Relaxed structures: P42/mnm TaO2(100) on I-42d SiO2(101)

3 cells of TaO2(100) on 2 of SiO2(101), with [010] along [010]; the film is strained by +2.6% and −1.3% in the plane and −0.9% along its normal. The learned potential PET-MAD placed the film on the substrate, for up to three pairs of terminations. DFT then relaxed up to 6 Å on each side of the interface, with the rest of the substrate held and the rest of the film rigid, and the same atoms of each slab alone.

The interface (70 O, 20 Si and 15 Ta atoms), relaxed in r2SCAN+rVV10:
105
Lattice="4.8856 0 0 0 8.7825 0 0 0 46.08" pbc="T T F"
O 3.47 1.858 6.564
O 1.534 0.347 7.877
Si 2.911 1.29 7.859
O 3.865 0.23 8.755
Si 0.498 8.667 8.947
O 2.578 2.36 9.12
O 0.556 7.126 9.46
O 0.921 0.889 10.555
Si 2.224 2.092 10.627
O 3.499 5.453 10.636
Si 4.723 6.504 10.789
O 1.781 3.452 11.359
O 3.388 1.499 11.578
O 1.038 5.882 11.649
O 4.134 7.805 11.571
Si 2.342 4.955 11.678
Si 4.638 0.527 11.762
O 0.527 0.708 13.158
O 2.97 5.099 13.158
Si 0 0.629 14.68
O 1.221 3.969 14.749
Si 2.443 5.02 14.68
O 3.664 8.36 14.749
O 4.359 2.066 15.188
O 1.916 6.458 15.188
O 1.221 0.164 15.626
O 3.664 4.555 15.626
Si 0 3.504 15.695
Si 2.443 7.895 15.695
O 0.527 3.425 17.218
O 2.97 7.816 17.218
Si 0 3.347 18.74
Si 2.443 7.738 18.74
O 3.664 2.295 18.809
O 1.221 6.687 18.809
O 1.916 0.393 19.247
O 4.359 4.784 19.247
O 1.221 2.882 19.686
O 3.664 7.273 19.686
Si 2.443 1.831 19.755
Si 0 6.222 19.755
O 2.97 1.752 21.277
O 0.527 6.143 21.277
O 1.134 0.758 22.707
Si 2.436 1.71 22.794
Si 0.097 6.097 22.843
O 3.884 4.961 23.192
O 1.977 3.179 23.283
O 4.409 7.531 23.306
O 1.443 5.773 23.651
Si 0.037 0.211 23.758
O 3.614 1.17 23.773
Si 2.485 4.577 23.911
O 0.847 0.155 25.15
O 2.559 4.408 25.508
Si 0.863 0.104 26.761
Si 2.14 4.459 27.054
O 0.082 7.556 27.244
O 0.093 1.421 27.289
O 2.354 0.085 27.446
O 0.587 4.469 27.447
O 2.909 3.215 27.808
O 2.917 5.717 27.777
Ta 3.582 1.408 28.616
Ta 3.59 7.528 28.598
Ta 4.247 4.468 28.97
O 4.636 0.073 29.737
O 4.726 2.718 29.698
O 4.736 6.224 29.678
O 2.223 1.485 30.115
O 2.231 7.46 30.101
O 2.671 4.476 30.174
Ta 1.268 3.18 31.019
Ta 1.268 5.768 31.015
Ta 1.187 0.073 31.123
O 0.276 1.537 32.119
O 0.274 7.399 32.123
O 0.219 4.472 32.206
O 2.641 0.077 32.516
O 2.655 3.003 32.533
O 2.655 5.939 32.533
Ta 3.687 1.543 33.532
Ta 3.687 4.47 33.532
Ta 3.687 7.398 33.532
O 4.746 0.079 34.558
O 4.746 3.007 34.558
O 4.746 5.934 34.558
O 2.346 1.538 35.018
O 2.346 4.466 35.018
O 2.346 7.393 35.018
Ta 1.22 0.076 35.985
Ta 1.22 3.003 35.985
Ta 1.22 5.931 35.985
O 0.075 1.54 36.996
O 0.075 4.468 36.996
O 0.075 7.395 36.996
O 2.387 0.083 37.653
O 2.387 3.01 37.653
O 2.387 5.938 37.653
Ta 3.633 1.548 38.357
Ta 3.633 4.476 38.357
Ta 3.633 7.403 38.357
O 4.06 0.083 39.559
O 4.06 3.01 39.559
O 4.06 5.938 39.559

The slab of I-42d SiO2(101) alone (40 O and 20 Si atoms), relaxed in r2SCAN+rVV10:
60
Lattice="4.8856 0 0 0 8.7825 0 0 0 34.56" pbc="T T F"
O 3.47 1.858 6.615
O 1.534 0.347 7.928
Si 2.911 1.29 7.91
O 3.865 0.23 8.807
Si 0.498 8.667 8.999
O 2.578 2.36 9.171
O 0.556 7.126 9.512
O 0.921 0.889 10.606
Si 2.224 2.092 10.678
O 3.499 5.453 10.688
Si 4.723 6.504 10.841
O 1.781 3.452 11.41
O 3.388 1.499 11.629
O 4.134 7.805 11.623
Si 2.342 4.955 11.729
O 1.038 5.882 11.7
Si 4.638 0.527 11.814
O 0.527 0.708 13.209
O 2.97 5.099 13.209
Si 0 0.629 14.732
Si 2.443 5.02 14.732
O 1.221 3.969 14.801
O 3.664 8.36 14.801
O 4.359 2.066 15.239
O 1.916 6.458 15.239
O 1.221 0.164 15.677
Si 0 3.504 15.746
O 3.664 4.555 15.677
Si 2.443 7.895 15.746
O 0.527 3.425 17.269
O 2.97 7.816 17.269
Si 0 3.347 18.791
Si 2.443 7.738 18.791
O 3.664 2.295 18.861
O 1.221 6.687 18.861
O 1.916 0.393 19.299
O 4.359 4.784 19.299
O 1.221 2.882 19.737
O 3.664 7.273 19.737
Si 2.443 1.831 19.806
Si 0 6.222 19.806
O 2.97 1.752 21.329
O 0.527 6.143 21.329
Si 2.244 1.921 22.758
O 3.474 5.369 22.827
Si 4.787 6.293 22.819
O 1.011 0.921 22.94
O 1.733 3.43 22.917
O 4.242 7.796 23.127
Si 2.293 4.736 23.71
O 1.061 5.784 23.846
Si 4.697 0.363 23.885
O 3.452 1.593 23.9
O 3.014 4.148 25.046
O 0.107 0.076 25.397
O 1.494 2.155 25.601
Si 2.99 2.618 25.581
Si 0.547 1.16 26.625
O 4.083 2.171 26.586
O 1.214 0.66 27.879

The strained slab of P42/mnm TaO2(100) alone (30 O and 15 Ta atoms), relaxed in r2SCAN+rVV10:
45
Lattice="4.8856 0 0 0 8.7825 0 0 0 25.6" pbc="T T F"
O 3.621 5.928 6.54
O 3.072 0.097 7.003
O 3.071 2.977 7.003
Ta 3.811 4.589 7.933
Ta 3.823 7.267 7.929
Ta 3.576 1.536 8.085
O 0.285 5.918 8.609
O 0.047 0.103 8.724
O 0.04 2.977 8.731
O 2.501 4.44 9.348
O 2.511 7.418 9.341
O 2.295 1.54 9.465
Ta 1.346 5.945 10.35
Ta 1.256 3.174 10.385
Ta 1.262 8.68 10.378
O 0.257 1.541 11.245
O 0.148 4.5 11.342
O 0.144 7.366 11.352
O 2.631 0.099 11.81
O 2.624 2.98 11.812
O 2.652 5.927 11.85
Ta 3.698 1.54 12.825
Ta 3.698 4.467 12.825
Ta 3.698 7.395 12.825
O 4.757 0.076 13.852
O 4.757 3.004 13.852
O 4.757 5.931 13.852
O 2.357 1.535 14.311
O 2.357 4.463 14.311
O 2.357 7.39 14.311
Ta 1.231 0.072 15.278
Ta 1.231 3 15.278
Ta 1.231 5.927 15.278
O 0.086 1.537 16.289
O 0.086 4.465 16.289
O 0.086 7.392 16.289
O 2.398 0.08 16.947
O 2.398 3.007 16.947
O 2.398 5.934 16.947
Ta 3.644 1.545 17.65
Ta 3.644 4.473 17.65
Ta 3.644 7.4 17.65
O 4.071 0.08 18.853
O 4.071 3.007 18.853
O 4.071 5.935 18.853

The interface (70 O, 20 Si and 15 Ta atoms), relaxed in r2SCAN+rVV10:
105
Lattice="4.8856 0 0 0 8.7825 0 0 0 46.08" pbc="T T F"
O 2.975 2.514 6.71
Si 2.403 2.222 8.102
O 1.163 1.141 8.28
O 3.547 5.538 8.312
Si 4.617 6.591 8.765
O 4.251 8.094 8.8
O 1.742 3.575 8.887
O 1.177 6.148 9.137
O 3.536 1.757 9.248
Si 4.835 0.843 9.259
Si 2.328 4.968 9.277
O 0.502 0.658 10.77
O 2.955 5.136 10.757
Si 0 0.629 12.304
Si 2.443 5.02 12.304
O 1.221 3.969 12.373
O 3.664 8.36 12.373
O 4.359 2.066 12.811
O 1.916 6.458 12.811
O 1.221 0.164 13.249
O 3.664 4.555 13.249
Si 0 3.504 13.319
Si 2.443 7.895 13.319
O 0.527 3.425 14.841
O 2.97 7.816 14.841
O 3.664 2.295 16.433
Si 0 3.347 16.364
O 1.221 6.687 16.433
Si 2.443 7.738 16.364
O 1.916 0.393 16.871
O 4.359 4.784 16.871
O 1.221 2.882 17.309
O 3.664 7.273 17.309
Si 2.443 1.831 17.379
Si 0 6.222 17.379
O 2.97 1.752 18.901
O 0.527 6.143 18.901
Si 2.443 1.673 20.424
Si 0 6.065 20.424
O 1.221 0.622 20.493
O 3.664 5.013 20.493
O 1.916 3.111 20.931
O 4.359 7.502 20.931
Si 0.003 0.15 21.449
O 3.668 1.206 21.374
Si 2.44 4.556 21.434
O 1.219 5.604 21.365
O 2.978 4.521 22.935
O 0.52 0.004 22.975
Si 0.134 0.289 24.517
Si 3.115 4.672 24.524
O 0.272 1.854 24.784
O 3.496 8.632 24.806
O 4.669 4.449 24.894
O 2.642 6.146 24.973
O 2.214 3.522 25.204
Si 0.662 3.232 25.518
O 1.049 8.178 25.525
Si 2.557 7.609 25.609
O 0.322 3.136 27.085
O 2.995 7.534 27.212
O 2.845 1.577 27.475
O 2.86 4.713 27.532
Ta 3.647 3.126 28.218
Ta 3.312 0.126 28.775
Ta 3.321 6.174 28.788
O 4.558 1.608 29.417
O 4.565 4.696 29.422
O 4.648 7.548 29.512
O 2.278 3.146 29.72
O 1.969 0.13 30.048
O 1.972 6.173 30.058
Ta 1.091 4.415 30.848
Ta 1.093 1.882 30.851
Ta 0.683 7.544 31.306
O 4.885 0.489 31.898
O 4.825 3.149 31.927
O 0.006 5.811 31.9
O 2.428 1.67 32.361
O 2.431 4.634 32.359
O 2.187 7.545 32.494
Ta 3.485 0.225 33.342
Ta 3.485 3.152 33.342
Ta 3.485 6.08 33.342
O 4.543 1.689 34.368
O 4.543 4.617 34.368
O 4.543 7.544 34.368
O 2.144 0.221 34.828
O 2.144 3.148 34.828
O 2.144 6.075 34.828
Ta 1.018 1.685 35.794
Ta 1.018 4.613 35.794
Ta 1.018 7.54 35.794
O 4.759 0.223 36.805
O 4.759 3.15 36.805
O 4.759 6.078 36.805
O 2.185 1.692 37.463
O 2.185 4.62 37.463
O 2.185 7.547 37.463
Ta 3.431 0.231 38.166
Ta 3.431 3.158 38.166
Ta 3.431 6.086 38.166
O 3.857 1.693 39.369
O 3.857 4.62 39.369
O 3.857 7.548 39.369

The slab of I-42d SiO2(101) alone (40 O and 20 Si atoms), relaxed in r2SCAN+rVV10:
60
Lattice="4.8856 0 0 0 8.7825 0 0 0 33.6" pbc="T T F"
O 2.975 2.514 6.646
Si 2.403 2.222 8.039
O 1.163 1.141 8.216
O 3.547 5.538 8.248
Si 4.617 6.591 8.701
O 4.251 8.094 8.736
O 1.742 3.575 8.824
O 1.177 6.148 9.073
Si 4.835 0.843 9.195
O 3.536 1.757 9.185
Si 2.328 4.968 9.213
O 0.502 0.658 10.706
O 2.955 5.136 10.693
Si 0 0.629 12.24
Si 2.443 5.02 12.24
O 1.221 3.969 12.309
O 3.664 8.36 12.309
O 4.359 2.066 12.748
O 1.916 6.458 12.748
O 1.221 0.164 13.186
O 3.664 4.555 13.186
Si 0 3.504 13.255
Si 2.443 7.895 13.255
O 0.527 3.425 14.777
O 2.97 7.816 14.777
Si 0 3.347 16.3
Si 2.443 7.738 16.3
O 3.664 2.295 16.369
O 1.221 6.687 16.369
O 1.916 0.393 16.807
O 4.359 4.784 16.807
O 1.221 2.882 17.245
O 3.664 7.273 17.245
Si 2.443 1.831 17.315
Si 0 6.222 17.315
O 2.97 1.752 18.837
O 0.527 6.143 18.837
O 1.221 0.622 20.429
Si 2.443 1.673 20.36
O 3.664 5.013 20.429
Si 0 6.065 20.36
O 1.916 3.111 20.867
O 4.359 7.502 20.867
O 3.657 1.197 21.314
O 1.229 5.617 21.298
Si 4.884 0.156 21.363
Si 2.444 4.551 21.387
O 0.52 0.024 22.896
O 2.968 4.531 22.902
O 1.071 3.429 24.316
Si 4.879 0.172 24.418
Si 2.397 4.301 24.414
O 3.783 7.728 24.633
O 4.256 1.546 24.804
O 1.878 5.846 24.9
Si 2.321 7.322 24.983
O 1.28 8.442 25.312
O 3.608 3.96 25.369
Si 0.015 2.94 25.55
O 0.7 2.74 26.892
